Relaxed surfaces of Li4OCu2 (P4/nmm)

Miller indices refer to the conventional cell with roughly a = 3.4 Å, c = 12.6 Å. A slab's termination, or an adsorbate's site, needn't be the most stable one. Unless it was free, the lattice is the bulk crystal's, which may come from another functional.

A (111) slab (20 Cu, 40 Li and 10 O atoms), relaxed in r2SCAN with the first 26 atoms held:
70
Lattice="4.8146 0 0 2.4073 13.1707 0 0 0 25.9737" pbc="T T F"
O 4.815 0.007 10.826
Cu 2.407 3.197 11.419
Cu 4.815 3.284 11.435
Li 3.611 9.586 11.382
Li 6.018 9.586 11.382
Li 3.611 11.851 11.803
Li 6.018 11.851 11.803
Li 1.204 0.945 12.225
Li 3.611 0.945 12.225
Cu 2.407 7.247 12.172
Cu 4.815 7.334 12.188
O 2.407 10.524 12.781
Li 1.204 5.045 12.987
Li 3.611 5.045 12.987
O 4.815 12.737 13.193
Li 3.611 9.146 13.749
Li 6.018 9.146 13.749
Cu 2.407 2.844 13.802
Cu 4.815 2.757 13.786
Li 3.611 11.411 14.17
Li 6.018 11.411 14.17
Cu 4.815 6.807 14.539
Li 1.204 0.505 14.591
Li 3.611 0.505 14.591
Cu 2.407 6.894 14.555
O 4.815 10.084 15.148
Li 2.291 4.478 7.146
Li 5.322 11.674 7.303
Li 2.86 12.696 7.54
Li 2.605 9.562 7.599
Li 2.436 1.495 7.68
Cu 4.759 7.928 7.91
Li 4.724 5.529 8.004
Cu 2.333 7.058 7.986
O 6.822 11.196 8.205
O 4.482 12.977 8.32
Li 5.562 9.981 9.134
Cu 1.117 3.328 9.247
Cu 3.522 3.502 9.186
Li 3.474 11.569 9.408
Li 5.869 12.221 9.518
Li 1.395 0.787 9.759
Li 4.05 1.425 9.971
Cu 3.548 7.645 9.972
Cu 5.953 7.586 10.003
Li 2.253 5.432 10.086
Li 4.646 5.461 10.555
O 4.833 10.919 10.628
O 2.389 12.342 15.345
Li 4.983 4.63 15.419
Li 2.561 4.658 15.887
Cu 1.267 2.446 16.002
Cu 3.676 2.504 15.97
Li 5.579 8.666 16.003
Li 3.42 9.304 16.215
Li 6.168 11.04 16.456
Li 3.748 11.693 16.565
Cu 3.697 6.763 16.726
Li 4.068 0.11 16.84
Cu 1.293 6.589 16.788
O 2.74 10.284 17.653
O 5.214 12.065 17.769
Cu 2.481 3.032 17.988
Li 4.905 4.562 17.97
Cu 4.87 2.163 18.064
Li 2.379 8.596 18.293
Li 2.209 0.528 18.375
Li 4.362 10.565 18.433
Li 6.715 11.587 18.671
Li 2.524 5.612 18.827

A (111) slab (20 Cu, 40 Li and 10 O atoms), relaxed in r2SCAN with the first 25 atoms held:
70
Lattice="4.8146 0 0 2.4073 13.1707 0 0 0 25.6053" pbc="T T F"
O 4.815 0.007 10.826
Cu 2.407 3.197 11.419
Cu 4.815 3.284 11.435
Li 3.611 9.586 11.382
Li 6.018 9.586 11.382
Li 3.611 11.851 11.803
Li 6.018 11.851 11.803
Li 1.204 0.945 12.225
Li 3.611 0.945 12.225
Cu 2.407 7.247 12.172
Cu 4.815 7.334 12.188
O 2.407 10.524 12.781
Li 1.204 5.045 12.987
Li 3.611 5.045 12.987
O 4.815 12.737 13.193
Li 3.611 9.146 13.749
Li 6.018 9.146 13.749
Cu 2.407 2.844 13.802
Cu 4.815 2.757 13.786
Li 3.611 11.411 14.17
Li 6.018 11.411 14.17
Cu 4.815 6.807 14.539
Li 1.204 0.505 14.591
Li 3.611 0.505 14.591
Cu 2.407 6.894 14.555
Li 3.567 12.488 7.387
Li 6.062 12.488 7.387
Li 1.286 1.911 7.467
Li 3.528 1.911 7.467
Cu 2.407 7.808 7.532
Cu 4.815 7.857 7.526
Li 1.206 5.513 7.701
Li 3.608 5.513 7.701
O 2.407 11.407 8.338
O 2.407 0.346 8.435
Li 3.576 9.983 8.768
Li 6.053 9.983 8.768
Cu 4.815 3.555 9.037
Cu 2.407 3.632 9.083
Li 3.593 12.181 9.604
Li 6.036 12.181 9.604
Li 1.178 1.292 9.796
Li 3.636 1.292 9.796
Cu 2.407 7.738 9.841
Cu 4.815 7.692 9.825
Li 1.197 5.497 10.44
Li 3.618 5.497 10.44
O 4.815 10.94 10.477
O 4.815 10.068 14.902
O 2.407 12.393 15.244
Li 1.202 4.826 15.926
Li 3.613 4.826 15.926
Li 3.617 9.206 16.045
Li 6.012 9.206 16.045
Cu 2.407 2.537 16.07
Cu 4.815 2.47 16.058
Li 3.539 11.645 16.637
Li 6.09 11.645 16.637
Cu 2.407 6.976 16.924
Cu 4.815 7.046 16.972
O 2.407 9.998 17.273
O 4.815 12.737 17.377
Li 1.277 0.869 17.674
Li 3.538 0.869 17.674
Cu 2.407 3.7 18.086
Cu 4.815 3.654 18.054
Li 3.512 9.021 18.341
Li 6.117 9.021 18.341
Li 1.199 5.844 18.83
Li 3.616 5.844 18.83

A (001) slab (4 Cu, 8 Li and 2 O atoms), relaxed in r2SCAN with the first 6 atoms held:
14
Lattice="3.4044 0 0 0 3.4044 0 0 0 27.0888" pbc="T T F"
Li 2.553 0.851 11.678
Li 0.851 2.553 11.678
Cu 0.851 0.851 13.744
Cu 2.553 2.553 13.833
Li 2.553 0.851 15.848
Li 0.851 2.553 15.848
Li 0.851 2.553 7.379
O 0.851 0.851 8.313
Li 2.553 0.851 9.152
Li 0.851 2.553 9.52
O 2.553 2.553 10.579
Cu 0.851 0.851 17.866
Cu 2.553 2.553 17.875
Li 2.553 0.851 19.823

A (113) slab (20 Cu, 40 Li and 10 O atoms), relaxed in r2SCAN with the first 18 atoms held:
70
Lattice="4.8146 0 0 2.4073 14.8265 0 0 0 24.652" pbc="T T F"
O 2.407 12.878 10.772
Li 3.611 11.309 11.275
Li 6.018 11.309 11.275
O 2.407 9.739 11.778
Li 1.204 3.309 12.326
Li 3.611 3.309 12.326
Cu 2.407 5.733 12.3
Cu 4.815 5.656 12.257
Li 3.611 8.124 12.255
Li 6.018 8.124 12.255
Cu 2.407 0.885 12.352
Cu 4.815 0.963 12.395
Li 3.611 13.321 12.397
Li 6.018 13.321 12.397
O 4.815 11.706 12.874
Li 3.611 10.136 13.377
Li 6.018 10.136 13.377
O 4.815 8.567 13.88
Li 4.428 2.786 6.421
Li 2.796 9.954 7.002
Li 5.48 12.449 6.951
Li 2.927 13.355 7.42
Li 2.291 5.416 7.639
O 2.099 11.556 7.641
Li 2.524 0.207 7.854
Li 5.607 10.16 8.24
Cu 2.342 2.619 8.324
O 4.546 13.274 8.294
Cu 4.817 1.5 8.386
Cu 4.762 7.589 8.401
Cu 2.351 7.79 8.517
Li 3.557 11.753 8.917
Li 4.731 4.142 9.124
Li 5.93 12.272 9.206
O 4.872 10.728 9.891
Li 3.769 14.005 9.855
Li 3.675 9.301 10.029
Li 2.319 4.294 10.181
Cu 3.577 6.529 10.245
Cu 1.151 6.553 10.248
Li 6.094 9.278 10.29
Li 6.423 14.498 10.318
Cu 1.203 1.762 10.397
Cu 3.567 1.96 10.381
Cu 1.248 4.658 14.271
Cu 3.612 4.857 14.255
Li 5.613 6.947 14.334
Cu 1.237 0.09 14.407
Cu 3.664 0.066 14.404
Li 5.943 12.167 14.363
Li 2.496 2.324 14.472
Li 3.547 12.144 14.623
Li 3.452 7.441 14.798
O 2.35 10.717 14.761
Li 6.106 9.173 15.447
Li 4.899 2.477 15.528
Li 3.665 9.692 15.735
Cu 4.871 13.655 16.135
Cu 2.472 4 16.328
Cu 4.812 5.119 16.266
Cu 2.46 13.856 16.251
O 2.676 8.171 16.358
Li 6.43 11.285 16.412
Li 2.291 6.412 16.798
Li 2.524 1.203 17.013
O 5.123 9.889 17.012
Li 4.295 8.09 17.232
Li 1.742 8.996 17.701
Li 4.426 11.491 17.65
Li 5.202 3.832 18.231

A (112) slab (20 Cu, 40 Li and 10 O atoms), relaxed in r2SCAN with the first 28 atoms held:
70
Lattice="4.8146 0 0 0 13.8149 0 0 0 25.4218" pbc="T T F"
Li 1.204 9.139 10.78
Li 3.611 9.139 10.78
O 0 12.773 10.847
Cu 0 6.699 11.157
Cu 2.407 6.782 11.188
Li 1.204 4.391 11.583
Li 3.611 4.391 11.583
Li 1.204 11.298 11.583
Li 3.611 11.298 11.583
Cu 2.407 1.999 11.978
Cu 0 2.082 12.008
O 0 9.823 12.319
Li 1.204 13.457 12.386
Li 3.611 13.457 12.386
Li 1.204 8.3 13.036
Li 3.611 8.3 13.036
O 2.407 11.934 13.103
Cu 0 5.943 13.444
Cu 2.407 5.86 13.413
Li 1.204 3.552 13.839
Li 3.611 3.552 13.839
Li 1.204 10.459 13.839
Li 3.611 10.459 13.839
Cu 0 1.16 14.234
Cu 2.407 1.243 14.265
O 2.407 8.984 14.575
Li 1.204 12.619 14.642
Li 3.611 12.619 14.642
Li 4.503 5.744 6.875
Li 1.474 11.949 7.164
Li 3.755 0.299 7.392
Li 4.62 9.136 7.611
Cu 2.759 2.936 7.724
Cu 0.302 2.866 7.759
Li 1.638 0.76 8.042
O 0.437 10.768 8.05
O 2.545 12.998 8.293
Li 2.078 5.05 8.528
Li 1.864 9.707 8.679
Li 3.731 11.473 8.938
Cu 1.077 7.189 9.077
Cu 3.501 7.178 9.058
Li 4.509 4.795 9.309
Li 1.288 11.877 9.402
Cu 3.816 2.375 9.807
Cu 1.451 2.729 9.842
Li 3.357 13.646 9.876
Li 0.724 0.502 10.306
O 2.437 10.545 10.269
Li 1.684 7.44 15.115
O 4.785 11.212 15.153
Li 3.865 8.111 15.546
Cu 0.956 5.214 15.58
Cu 3.406 5.567 15.615
Li 1.119 9.88 16.019
Li 2.713 3.147 16.113
Cu 1.33 0.753 16.345
Cu 3.721 0.765 16.363
Li 3.491 10.284 16.484
Li 0.543 12.05 16.743
Li 0.33 2.892 16.893
O 4.677 8.759 17.129
Li 0.769 7.182 17.38
O 1.97 10.989 17.372
Cu 4.463 5.006 17.698
Cu 2.105 5.076 17.663
Li 2.601 12.621 17.81
Li 3.467 7.643 18.029
Li 0.933 9.808 18.258
Li 2.719 2.198 18.547
